Relaxed structures from a DFT study of CH2C adsorbed on N-terminated ε-TaN(10-11)

They can include metastable forms and reference structures, such as a clean host or a free molecule. Learned potentials proposed many of the starting structures, and made any amorphous part.

A slab (C2H2N48Ta48), relaxed in rev-vdW-DF2 with the first 56 atoms held:
100
Lattice="10.7408 0 0 0 10.4199 0 0 0 25" pbc="T T F"
N 3.712 1.023 6
N 9.083 3.628 6
N 3.712 6.233 6
N 9.083 8.838 6
Ta 5.541 0 6.553
Ta 0.17 2.605 6.553
Ta 5.541 5.21 6.553
Ta 0.17 7.815 6.553
Ta 2.224 0 6.961
N 7.594 0.559 6.961
Ta 7.594 2.605 6.961
N 2.224 3.164 6.961
Ta 2.224 5.21 6.961
N 7.594 5.769 6.961
Ta 7.594 7.815 6.961
N 2.224 8.374 6.961
Ta 9.648 0 7.369
Ta 4.277 2.605 7.369
Ta 9.648 5.21 7.369
Ta 4.277 7.815 7.369
N 0.735 1.023 7.922
N 6.106 3.628 7.922
N 0.735 6.233 7.922
N 6.106 8.838 7.922
N 5.292 1.023 8.447
N 10.662 3.628 8.447
N 5.292 6.233 8.447
N 10.662 8.838 8.447
Ta 7.12 0 9
Ta 1.75 2.605 9
Ta 7.12 5.21 9
Ta 1.75 7.815 9
Ta 3.803 0 9.408
N 9.174 0.559 9.408
Ta 9.174 2.605 9.408
N 3.803 3.164 9.408
Ta 3.803 5.21 9.408
N 9.174 5.769 9.408
Ta 9.174 7.815 9.408
N 3.803 8.374 9.408
Ta 0.486 0 9.816
Ta 5.857 2.605 9.816
Ta 0.486 5.21 9.816
Ta 5.857 7.815 9.816
N 2.315 1.023 10.369
N 7.685 3.628 10.369
N 2.315 6.233 10.369
N 7.685 8.838 10.369
N 6.872 1.023 10.894
N 1.501 3.628 10.894
N 6.872 6.233 10.894
N 1.501 8.838 10.894
Ta 8.7 0 11.447
Ta 3.33 2.605 11.447
Ta 8.7 5.21 11.447
Ta 3.33 7.815 11.447
Ta 5.386 10.414 11.848
N 0.012 0.542 11.86
Ta 0.025 2.584 11.853
N 5.383 3.166 11.862
Ta 5.385 5.203 11.853
N 0.006 5.758 11.87
Ta 0.011 7.804 11.86
N 5.384 8.372 11.855
Ta 7.438 2.603 12.274
Ta 2.057 5.208 12.279
Ta 7.444 7.832 12.258
Ta 2.066 10.415 12.262
N 3.9 1.026 12.797
N 9.287 3.618 12.809
N 3.91 6.234 12.807
N 9.26 8.852 12.788
N 8.421 0.997 13.338
N 3.043 3.604 13.339
N 8.421 6.233 13.251
N 3.047 8.815 13.333
Ta 4.979 2.646 13.936
Ta 4.994 7.826 13.943
Ta 10.351 10.384 13.93
Ta 10.293 5.189 13.967
Ta 6.842 0.017 14.26
N 1.627 0.565 14.315
Ta 1.499 2.58 14.259
N 7.028 3.19 14.349
N 1.608 5.797 14.332
Ta 1.491 7.808 14.265
N 6.992 8.431 14.311
Ta 6.985 5.234 14.386
Ta 3.721 0.029 14.589
Ta 9.088 2.595 14.613
Ta 3.763 5.248 14.607
Ta 8.999 7.749 14.681
N 10.736 8.729 15.147
N 5.357 0.988 15.159
N 0.011 3.531 15.153
N 5.392 6.198 15.177
C 8.743 5.848 15.646
C 8.881 6.558 16.844
H 9.847 6.667 17.354
H 8.005 6.774 17.469

A slab (C2H2N48Ta48), relaxed in rev-vdW-DF2 with the first 56 atoms held:
100
Lattice="10.7408 0 0 0 10.4199 0 0 0 25" pbc="T T F"
N 3.712 1.023 6
N 9.083 3.628 6
N 3.712 6.233 6
N 9.083 8.838 6
Ta 5.541 0 6.553
Ta 0.17 2.605 6.553
Ta 5.541 5.21 6.553
Ta 0.17 7.815 6.553
Ta 2.224 0 6.961
N 7.594 0.559 6.961
Ta 7.594 2.605 6.961
N 2.224 3.164 6.961
Ta 2.224 5.21 6.961
N 7.594 5.769 6.961
Ta 7.594 7.815 6.961
N 2.224 8.374 6.961
Ta 9.648 0 7.369
Ta 4.277 2.605 7.369
Ta 9.648 5.21 7.369
Ta 4.277 7.815 7.369
N 0.735 1.023 7.922
N 6.106 3.628 7.922
N 0.735 6.233 7.922
N 6.106 8.838 7.922
N 5.292 1.023 8.447
N 10.662 3.628 8.447
N 5.292 6.233 8.447
N 10.662 8.838 8.447
Ta 7.12 0 9
Ta 1.75 2.605 9
Ta 7.12 5.21 9
Ta 1.75 7.815 9
Ta 3.803 0 9.408
N 9.174 0.559 9.408
Ta 9.174 2.605 9.408
N 3.803 3.164 9.408
Ta 3.803 5.21 9.408
N 9.174 5.769 9.408
Ta 9.174 7.815 9.408
N 3.803 8.374 9.408
Ta 0.486 0 9.816
Ta 5.857 2.605 9.816
Ta 0.486 5.21 9.816
Ta 5.857 7.815 9.816
N 2.315 1.023 10.369
N 7.685 3.628 10.369
N 2.315 6.233 10.369
N 7.685 8.838 10.369
N 6.872 1.023 10.894
N 1.501 3.628 10.894
N 6.872 6.233 10.894
N 1.501 8.838 10.894
Ta 8.7 0 11.447
Ta 3.33 2.605 11.447
Ta 8.7 5.21 11.447
Ta 3.33 7.815 11.447
Ta 0.023 2.586 11.849
Ta 5.385 5.204 11.849
Ta 5.385 10.414 11.848
N 0.012 0.546 11.857
N 5.381 3.164 11.862
N 0.008 5.762 11.855
Ta 0.009 7.809 11.857
N 5.389 8.373 11.857
Ta 7.436 2.603 12.267
Ta 2.065 5.207 12.273
Ta 7.451 7.824 12.274
Ta 2.063 10.416 12.262
N 3.896 1.024 12.797
N 9.281 3.616 12.794
N 3.911 6.234 12.8
N 9.264 8.863 12.788
N 8.42 0.999 13.337
N 3.044 3.601 13.344
N 8.411 6.191 13.297
N 3.041 8.815 13.332
Ta 4.982 2.638 13.937
Ta 10.348 5.194 13.914
Ta 4.993 7.832 13.94
Ta 10.346 10.385 13.928
Ta 6.844 0.017 14.256
N 1.621 0.576 14.314
Ta 1.484 2.59 14.261
N 7.019 3.157 14.338
N 1.629 5.799 14.333
Ta 1.488 7.814 14.27
N 6.987 8.436 14.299
Ta 6.945 5.211 14.441
Ta 3.716 0.03 14.593
Ta 9.067 2.623 14.607
Ta 3.749 5.252 14.601
Ta 9.017 7.704 14.689
N 10.734 8.739 15.148
N 5.35 0.979 15.164
N 10.739 3.565 15.154
N 5.364 6.212 15.189
C 8.69 6.122 15.911
C 8.2 4.987 16.541
H 8.846 4.116 16.769
H 7.338 5.059 17.223

A slab (C2H2N48Ta48), relaxed in rev-vdW-DF2 with the first 56 atoms held:
100
Lattice="10.7408 0 0 0 10.4199 0 0 0 25" pbc="T T F"
N 3.712 1.023 6
N 9.083 3.628 6
N 3.712 6.233 6
N 9.083 8.838 6
Ta 5.541 0 6.553
Ta 0.17 2.605 6.553
Ta 5.541 5.21 6.553
Ta 0.17 7.815 6.553
Ta 2.224 0 6.961
N 7.594 0.559 6.961
Ta 7.594 2.605 6.961
N 2.224 3.164 6.961
Ta 2.224 5.21 6.961
N 7.594 5.769 6.961
Ta 7.594 7.815 6.961
N 2.224 8.374 6.961
Ta 9.648 0 7.369
Ta 4.277 2.605 7.369
Ta 9.648 5.21 7.369
Ta 4.277 7.815 7.369
N 0.735 1.023 7.922
N 6.106 3.628 7.922
N 0.735 6.233 7.922
N 6.106 8.838 7.922
N 5.292 1.023 8.447
N 10.662 3.628 8.447
N 5.292 6.233 8.447
N 10.662 8.838 8.447
Ta 7.12 0 9
Ta 1.75 2.605 9
Ta 7.12 5.21 9
Ta 1.75 7.815 9
Ta 3.803 0 9.408
N 9.174 0.559 9.408
Ta 9.174 2.605 9.408
N 3.803 3.164 9.408
Ta 3.803 5.21 9.408
N 9.174 5.769 9.408
Ta 9.174 7.815 9.408
N 3.803 8.374 9.408
Ta 0.486 0 9.816
Ta 5.857 2.605 9.816
Ta 0.486 5.21 9.816
Ta 5.857 7.815 9.816
N 2.315 1.023 10.369
N 7.685 3.628 10.369
N 2.315 6.233 10.369
N 7.685 8.838 10.369
N 6.872 1.023 10.894
N 1.501 3.628 10.894
N 6.872 6.233 10.894
N 1.501 8.838 10.894
Ta 8.7 0 11.447
Ta 3.33 2.605 11.447
Ta 8.7 5.21 11.447
Ta 3.33 7.815 11.447
Ta 0.025 2.586 11.846
N 5.382 3.158 11.847
Ta 5.371 5.201 11.824
N 0.01 0.548 11.852
N 0.006 5.766 11.86
Ta 0.018 7.808 11.861
N 5.383 8.367 11.856
Ta 5.392 10.407 11.852
Ta 7.45 2.587 12.264
Ta 2.062 5.214 12.271
Ta 7.437 7.821 12.269
Ta 2.068 10.412 12.259
N 3.897 1.018 12.79
N 9.298 3.624 12.818
N 3.914 6.229 12.791
N 9.267 8.845 12.797
N 3.041 3.613 13.327
N 8.412 6.227 13.336
N 3.06 8.817 13.321
N 8.433 1.012 13.398
Ta 4.95 2.627 13.914
Ta 4.996 7.818 13.938
Ta 10.351 10.404 13.927
Ta 10.355 5.229 13.95
Ta 1.524 2.559 14.238
Ta 6.857 0.007 14.263
N 1.63 0.533 14.321
N 6.937 3.162 14.251
Ta 6.894 5.163 14.339
N 1.649 5.833 14.316
Ta 1.521 7.834 14.261
N 7.01 8.414 14.323
Ta 3.724 0.023 14.591
Ta 3.74 5.249 14.604
Ta 9.077 7.812 14.616
Ta 9.037 2.821 14.699
N 5.362 0.984 15.15
N 0.133 3.566 15.118
N 0.013 8.776 15.149
N 5.372 6.178 15.18
C 8.614 4.805 15.586
C 9.473 5.888 16.036
H 8.962 6.791 16.522
H 10.338 5.671 16.687

A slab (C2H2N48Ta48), relaxed in rev-vdW-DF2 with the first 56 atoms held:
100
Lattice="10.7408 0 0 0 10.4199 0 0 0 25" pbc="T T F"
N 3.712 1.023 6
N 9.083 3.628 6
N 3.712 6.233 6
N 9.083 8.838 6
Ta 5.541 0 6.553
Ta 0.17 2.605 6.553
Ta 5.541 5.21 6.553
Ta 0.17 7.815 6.553
Ta 2.224 0 6.961
N 7.594 0.559 6.961
Ta 7.594 2.605 6.961
N 2.224 3.164 6.961
Ta 2.224 5.21 6.961
N 7.594 5.769 6.961
Ta 7.594 7.815 6.961
N 2.224 8.374 6.961
Ta 9.648 0 7.369
Ta 4.277 2.605 7.369
Ta 9.648 5.21 7.369
Ta 4.277 7.815 7.369
N 0.735 1.023 7.922
N 6.106 3.628 7.922
N 0.735 6.233 7.922
N 6.106 8.838 7.922
N 5.292 1.023 8.447
N 10.662 3.628 8.447
N 5.292 6.233 8.447
N 10.662 8.838 8.447
Ta 7.12 0 9
Ta 1.75 2.605 9
Ta 7.12 5.21 9
Ta 1.75 7.815 9
Ta 3.803 0 9.408
N 9.174 0.559 9.408
Ta 9.174 2.605 9.408
N 3.803 3.164 9.408
Ta 3.803 5.21 9.408
N 9.174 5.769 9.408
Ta 9.174 7.815 9.408
N 3.803 8.374 9.408
Ta 0.486 0 9.816
Ta 5.857 2.605 9.816
Ta 0.486 5.21 9.816
Ta 5.857 7.815 9.816
N 2.315 1.023 10.369
N 7.685 3.628 10.369
N 2.315 6.233 10.369
N 7.685 8.838 10.369
N 6.872 1.023 10.894
N 1.501 3.628 10.894
N 6.872 6.233 10.894
N 1.501 8.838 10.894
Ta 8.7 0 11.447
Ta 3.33 2.605 11.447
Ta 8.7 5.21 11.447
Ta 3.33 7.815 11.447
N 5.378 3.165 11.827
Ta 0.024 7.799 11.849
N 0.01 0.553 11.854
Ta 0.013 2.598 11.853
Ta 5.392 5.202 11.856
N 0.014 5.758 11.857
N 5.381 8.367 11.863
Ta 5.395 10.405 11.851
Ta 7.431 2.603 12.266
Ta 2.064 5.208 12.276
Ta 7.441 7.822 12.261
Ta 2.071 10.416 12.263
N 3.924 1.027 12.812
N 9.266 3.63 12.796
N 3.897 6.23 12.807
N 9.281 8.834 12.788
N 8.418 6.228 13.326
N 8.4 0.983 13.354
N 3.024 3.588 13.399
N 3.027 8.801 13.357
Ta 10.337 0.019 13.926
Ta 5.002 2.663 13.889
Ta 10.343 5.232 13.931
Ta 4.97 7.831 13.944
Ta 6.843 0.014 14.288
N 1.613 0.61 14.29
Ta 1.43 2.598 14.253
N 7.008 3.202 14.331
Ta 6.896 5.226 14.257
N 1.629 5.789 14.333
Ta 1.487 7.799 14.273
N 7.005 8.429 14.311
Ta 3.69 0.056 14.612
Ta 9.088 2.645 14.598
Ta 3.72 5.242 14.603
Ta 9.095 7.862 14.595
N 10.718 3.598 15.175
N 5.406 6.18 15.153
N 0.005 8.809 15.153
N 5.457 1.058 15.315
C 4.273 1.707 15.804
C 4.419 3.135 16.112
H 3.482 3.568 16.529
H 5.297 3.424 16.706

A slab (C2H2N48Ta48), relaxed in rev-vdW-DF2 with the first 56 atoms held:
100
Lattice="10.7408 0 0 0 10.4199 0 0 0 25" pbc="T T F"
N 3.712 1.023 6
N 9.083 3.628 6
N 3.712 6.233 6
N 9.083 8.838 6
Ta 5.541 0 6.553
Ta 0.17 2.605 6.553
Ta 5.541 5.21 6.553
Ta 0.17 7.815 6.553
Ta 2.224 0 6.961
N 7.594 0.559 6.961
Ta 7.594 2.605 6.961
N 2.224 3.164 6.961
Ta 2.224 5.21 6.961
N 7.594 5.769 6.961
Ta 7.594 7.815 6.961
N 2.224 8.374 6.961
Ta 9.648 0 7.369
Ta 4.277 2.605 7.369
Ta 9.648 5.21 7.369
Ta 4.277 7.815 7.369
N 0.735 1.023 7.922
N 6.106 3.628 7.922
N 0.735 6.233 7.922
N 6.106 8.838 7.922
N 5.292 1.023 8.447
N 10.662 3.628 8.447
N 5.292 6.233 8.447
N 10.662 8.838 8.447
Ta 7.12 0 9
Ta 1.75 2.605 9
Ta 7.12 5.21 9
Ta 1.75 7.815 9
Ta 3.803 0 9.408
N 9.174 0.559 9.408
Ta 9.174 2.605 9.408
N 3.803 3.164 9.408
Ta 3.803 5.21 9.408
N 9.174 5.769 9.408
Ta 9.174 7.815 9.408
N 3.803 8.374 9.408
Ta 0.486 0 9.816
Ta 5.857 2.605 9.816
Ta 0.486 5.21 9.816
Ta 5.857 7.815 9.816
N 2.315 1.023 10.369
N 7.685 3.628 10.369
N 2.315 6.233 10.369
N 7.685 8.838 10.369
N 6.872 1.023 10.894
N 1.501 3.628 10.894
N 6.872 6.233 10.894
N 1.501 8.838 10.894
Ta 8.7 0 11.447
Ta 3.33 2.605 11.447
Ta 8.7 5.21 11.447
Ta 3.33 7.815 11.447
Ta 0.003 2.598 11.829
Ta 5.395 10.398 11.848
N 0.018 0.557 11.856
N 5.383 3.162 11.851
Ta 5.387 5.2 11.864
N 0.007 5.765 11.854
Ta 0.021 7.806 11.853
N 5.375 8.357 11.86
Ta 7.439 2.604 12.266
Ta 2.059 5.224 12.255
Ta 7.433 7.804 12.263
Ta 2.084 10.411 12.278
N 3.93 1.024 12.817
N 9.28 3.626 12.794
N 3.889 6.226 12.824
N 9.268 8.835 12.796
N 8.419 1.003 13.327
N 3.042 3.643 13.26
N 8.417 6.209 13.326
N 3.066 8.832 13.424
Ta 10.337 0.033 13.924
Ta 4.981 2.586 13.948
Ta 10.35 5.221 13.938
Ta 4.973 7.773 13.943
Ta 6.893 10.36 14.231
N 1.592 0.618 14.281
Ta 1.555 2.624 14.308
N 7.009 3.206 14.317
Ta 6.873 5.207 14.264
N 1.626 5.79 14.323
Ta 1.485 7.811 14.268
N 6.991 8.332 14.331
Ta 9.12 2.643 14.605
Ta 3.668 5.135 14.623
Ta 9.096 7.838 14.592
Ta 3.661 0.17 14.734
N 5.496 0.938 15.102
N 10.739 8.799 15.148
N 0.001 3.592 15.169
N 5.336 6.108 15.164
C 3.379 2.567 15.53
C 3.308 1.57 16.589
H 2.35 1.461 17.121
H 4.167 1.446 17.263
